Ti2Ni7 (C2/m)

This crystal was modelled from Ta2Ni7 (C2/m; itself a constructed crystal) by replacing Ta by Ti.

Method
We optimised the atoms and lattice with plane-wave r2SCAN in VASP, keeping the symmetry. For comparison we relaxed it with the machine-learned potential SevenNet-l3i5.

Computing times, on virtual CPUs of a shared Intel Xeon server
Method | k-points | One run
r2SCAN (VASP) | 8×8×5 | 3.8 min on 6 CPUs
LAK (VASP) | 8×8×5 | 5.7 min on 6 CPUs
SevenNet-l3i5 | n/a | under 1 s on 1 CPU
One run is the wall time to compute the 9-atom cell from scratch, at fixed geometry with those k-points, plus any analysis of its bands, orbitals and charges, which differs between methods.

The properties listed below are for a state with no moment on Ni. Optical values are for the mean permittivity over polarisations, from direct transitions, broadened by 0.1 eV or more, and lack excitons, local fields and phonons. They have a k-mesh of their own (12×12×8), which can leave them a few per cent off. Free electrons have Gaussian fillings of 0.2 eV here, and an assumed damping of 0.1 eV. In tests on known metals, the reflectance of orange or red light was typically 5 points off, but up to 30 in coloured ones such as copper and gold. In tests on known crystals, the index and extinction at 193 nm were typically 0.1 off, and at times 0.6. The density of states is a broadened average over interpolated bands, and can be 20% or more from the value at the Fermi level itself.

Structure
The crystal is monoclinic (C2/m). Its primitive cell in fractional coordinates:
a, b, c = 4.583, 4.583, 6.097 Å; α, β, γ = 98.12°, 98.12°, 121.42°
Ni 0 0 0
Ni 0 0.5 0
Ni 0.5 0 0
Ni 0.9796 0.2987 0.3487
Ni 0.0204 0.7013 0.6513
Ni 0.7013 0.0204 0.6513
Ni 0.2987 0.9796 0.3487
Ti 0.3884 0.3884 0.7278
Ti 0.6116 0.6116 0.2722

Stability
At 0 K, SevenNet-l3i5 finds no imaginary vibration in a supercell of 72 atoms.

Properties
Formation energy (eV/atom): r2SCAN gives −0.312, SevenNet-l3i5 gives −0.391
Volume per atom (Å³): r2SCAN gives 11.63, SevenNet-l3i5 gives 11.75
Reflectance at 589 nm (%): r2SCAN gives 62.3
Refractive index at 589 nm: r2SCAN gives 3.40
Extinction coefficient at 193 nm: r2SCAN gives 2.00
Bulk modulus (GPa): SevenNet-l3i5 gives 198
Density of states at E_F (states/eV per atom): r2SCAN gives 0.93

It has no band gap in r2SCAN, and the states at the Fermi level are mainly Ni d.